Relaxed structures: Pm-3m TmTl(110) on Pnma CaTiO3(100)

2 cells of TmTl(110) on 1 of CaTiO3(100), with [1-10] along [001]; the film is strained by +2.8% and +2.3% in the plane and −2.6% along its normal. The learned potential PET-MAD placed the film on the substrate, for up to three pairs of terminations. DFT then relaxed up to 6 Å on each side of the interface, with the rest of the substrate held and the rest of the film rigid, and the same atoms of each slab alone.

The interface (14 Ca, 42 O, 14 Ti, 10 Tl and 10 Tm atoms), relaxed in r2SCAN+rVV10:
90
Lattice="5.3625 0 0 0 7.62 0 0 0 44.8" pbc="T T F"
O 3.659 0.098 7.1
O 3.658 3.716 7.096
O 0.365 1.906 7.753
Ca 2.693 5.717 7.856
Ti 5.133 0.077 8.049
Ti 5.133 3.736 8.047
O 5.293 5.716 7.978
Ca 2.589 1.908 8.173
O 1.648 4.031 9.119
O 1.648 7.401 9.118
O 4.328 0.264 9.671
O 4.329 3.547 9.671
Ca 0.031 5.715 10.504
O 2.291 1.906 10.647
Ti 2.605 3.816 10.708
Ti 2.604 7.617 10.708
O 3.076 5.715 10.805
Ca 5.276 1.905 11.032
O 1.119 4.124 11.875
O 1.119 7.306 11.875
O 3.803 0.304 12.319
O 3.803 3.506 12.319
Ca 2.637 5.715 13.237
O 0.408 1.905 13.363
Ti 0 0 13.462
Ti 0 3.81 13.462
O 4.954 5.715 13.561
Ca 2.725 1.905 13.687
O 1.559 4.114 14.605
O 1.559 7.316 14.605
O 4.24 0.304 15.041
O 4.24 3.506 15.041
Ca 0.044 5.715 15.959
O 2.273 1.905 16.085
Ti 2.681 0 16.184
Ti 2.681 3.81 16.184
O 3.089 5.715 16.283
Ca 5.319 1.905 16.409
O 1.122 4.114 17.327
O 1.122 7.316 17.327
O 3.803 0.304 17.764
O 3.803 3.506 17.764
Ca 2.637 5.715 18.681
O 0.408 1.905 18.807
Ti 0 0 18.906
Ti 0 3.81 18.906
O 4.954 5.715 19.005
Ca 2.725 1.905 19.131
O 1.574 4.094 20.099
O 1.574 7.336 20.099
O 4.273 0.299 20.544
O 4.273 3.511 20.544
Ca 0.067 5.715 21.337
Ti 2.709 3.839 21.601
Ti 2.709 7.591 21.601
O 2.346 1.905 21.706
Ca 0.034 1.905 21.753
O 3.115 5.715 21.768
O 1.1 4.108 22.846
O 1.1 7.322 22.847
O 3.725 0.164 23.359
O 3.725 3.646 23.359
Ca 2.708 5.715 24.089
Ca 2.642 1.904 24.21
Ti 5.336 3.858 24.313
Ti 5.336 7.572 24.313
O 0.264 1.905 24.421
O 5.057 5.715 24.688
O 1.243 3.887 25.783
O 1.243 7.544 25.783
Tm 0.654 1.905 26.723
Tm 0.622 5.715 26.816
Tl 3.519 0.078 27.262
Tl 3.518 3.731 27.262
Tm 3.261 5.715 29.634
Tl 0.536 0.015 29.653
Tm 3.224 1.905 29.737
Tl 0.536 3.795 29.653
Tl 3.395 0 32.233
Tm 0.714 1.905 32.233
Tl 3.395 3.81 32.233
Tm 0.714 5.715 32.233
Tm 3.395 1.906 34.847
Tm 3.395 5.716 34.847
Tl 0.718 3.809 34.85
Tl 0.718 7.619 34.85
Tm 0.709 1.897 37.484
Tm 0.709 5.707 37.484
Tl 3.388 3.801 37.595
Tl 3.388 7.611 37.595

The slab of Pnma CaTiO3(100) alone (14 Ca, 42 O and 14 Ti atoms), relaxed in r2SCAN+rVV10:
70
Lattice="5.3625 0 0 0 7.62 0 0 0 32" pbc="T T F"
O 3.659 0.098 6.922
O 3.658 3.716 6.918
O 0.365 1.906 7.574
Ca 2.693 5.717 7.677
O 5.293 5.716 7.799
Ti 5.133 0.077 7.87
Ti 5.133 3.736 7.869
Ca 2.589 1.908 7.994
O 1.648 4.031 8.94
O 1.648 7.401 8.94
O 4.328 0.264 9.492
O 4.329 3.547 9.492
Ca 0.031 5.715 10.326
O 2.291 1.906 10.468
Ti 2.605 3.816 10.53
Ti 2.604 7.617 10.53
O 3.076 5.715 10.626
Ca 5.276 1.905 10.853
O 1.119 4.124 11.696
O 1.119 7.306 11.696
O 3.803 0.304 12.141
O 3.803 3.506 12.141
Ca 2.637 5.715 13.059
O 0.408 1.905 13.184
Ti 0 0 13.283
Ti 0 3.81 13.283
O 4.954 5.715 13.382
Ca 2.725 1.905 13.508
O 1.559 4.114 14.426
O 1.559 7.316 14.426
O 4.24 0.304 14.863
O 4.24 3.506 14.863
Ca 0.044 5.715 15.78
O 2.273 1.905 15.906
Ti 2.681 0 16.005
Ti 2.681 3.81 16.005
O 3.089 5.715 16.104
Ca 5.319 1.905 16.23
O 1.122 4.114 17.148
O 1.122 7.316 17.148
O 3.803 0.304 17.585
O 3.803 3.506 17.585
Ca 2.637 5.715 18.503
O 0.408 1.905 18.628
Ti 0 0 18.727
Ti 0 3.81 18.727
O 4.954 5.715 18.826
Ca 2.725 1.905 18.952
O 1.535 4.107 19.859
O 1.536 7.322 19.859
O 4.223 0.319 20.322
O 4.223 3.491 20.322
Ca 0.057 5.715 21.149
O 2.257 1.905 21.401
Ti 2.737 0.005 21.473
Ti 2.737 3.804 21.473
O 3.05 5.715 21.525
Ca 5.301 1.905 21.702
O 1.016 4.091 22.519
O 1.016 7.338 22.519
O 3.693 0.222 23.074
O 3.694 3.588 23.074
Ca 2.739 5.715 23.999
Ti 0.204 3.892 24.137
Ti 0.204 7.537 24.137
O 0.078 1.905 24.184
Ca 2.62 1.905 24.317
O 4.956 5.715 24.435
O 1.674 3.915 25.089
O 1.674 7.515 25.088

The strained slab of Pm-3m TmTl(110) alone (10 Tl and 10 Tm atoms), relaxed in r2SCAN+rVV10:
20
Lattice="5.3625 0 0 0 7.62 0 0 0 24" pbc="T T F"
Tl 3.219 3.808 6.678
Tl 3.219 7.618 6.679
Tm 0.563 1.904 6.825
Tm 0.563 5.713 6.824
Tl 0.672 0.002 9.429
Tm 3.351 1.907 9.425
Tl 0.671 3.812 9.429
Tm 3.351 5.716 9.425
Tl 3.418 0.007 11.986
Tm 0.737 1.912 11.986
Tl 3.418 3.817 11.986
Tm 0.737 5.722 11.986
Tl 0.741 0.006 14.604
Tm 3.418 1.913 14.601
Tl 0.741 3.816 14.604
Tm 3.418 5.723 14.601
Tm 0.732 1.904 17.237
Tm 0.732 5.714 17.237
Tl 3.412 3.809 17.348
Tl 3.412 7.619 17.348
